Relaxed crystal structures

TiF3 (C2/c), relaxed in r2SCAN+U:
{"group": "C2/c", "cell": {"a": 9.19, "b": 5.227, "c": 5.57, "beta": 123.49}, "sites": [["Ti", "4c", 0.25, 0.25, 0], ["F", "4e", 0, 0.6549, 0.25], ["F", "8f", 0.1998, 0.039, 0.2492]]}

TiF3 (Cmmm), relaxed in r2SCAN+U:
{"group": "Cmmm", "cell": {"a": 5.422, "b": 5.707, "c": 3.971}, "sites": [["Ti", "2a", 0, 0, 0], ["F", "2d", 0, 0, 0.5], ["F", "4e", 0.25, 0.25, 0]]}

KTi2F7 (Amm2), relaxed in r2SCAN+U:
{"group": "Amm2", "cell": {"a": 3.999, "b": 4.004, "c": 19.952}, "sites": [["F", "2a", 0, 0, 0], ["Ti", "2a", 0, 0, 0.0961], ["Ti", "2a", 0, 0, 0.8985], ["F", "2a", 0, 0, 0.1912], ["F", "2a", 0, 0, 0.805], ["F", "2b", 0.5, 0, 0.1026], ["F", "2b", 0.5, 0, 0.9008], ["F", "2a", 0, 0, 0.602], ["F", "2a", 0, 0, 0.4041], ["K", "2b", 0.5, 0, 0.7206]]}

Ti2F7 (I4/mmm), relaxed in r2SCAN+U:
{"group": "I4/mmm", "cell": {"a": 3.899, "c": 15.73}, "sites": [["Ti", "4e", 0, 0, 0.1263], ["F", "2a", 0, 0, 0], ["F", "4e", 0, 0, 0.2381], ["F", "8g", 0, 0.5, 0.1161]]}

KTiF4 (P4/mmm), relaxed in r2SCAN+U:
{"group": "P4/mmm", "cell": {"a": 3.973, "c": 6.392}, "sites": [["Ti", "1a", 0, 0, 0], ["F", "2f", 0, 0.5, 0], ["F", "2g", 0, 0, 0.2984], ["K", "1d", 0.5, 0.5, 0.5]]}

KTiF3 (R-3m), relaxed in r2SCAN+U:
{"group": "R-3m", "cell": {"a": 5.919, "c": 7.414}, "sites": [["K", "3a", 0, 0, 0], ["Ti", "3b", 0, 0, 0.5], ["F", "9e", 0.5, 0, 0]]}

KTiF4 (Amm2), relaxed in r2SCAN+U:
{"group": "Amm2", "cell": {"a": 4.014, "b": 4.047, "c": 12.116}, "sites": [["Ti", "2a", 0, 0, 0], ["F", "2a", 0, 0, 0.1585], ["F", "2a", 0, 0, 0.8458], ["F", "2b", 0.5, 0, 0.011], ["F", "2a", 0, 0, 0.5131], ["K", "2b", 0.5, 0, 0.698]]}
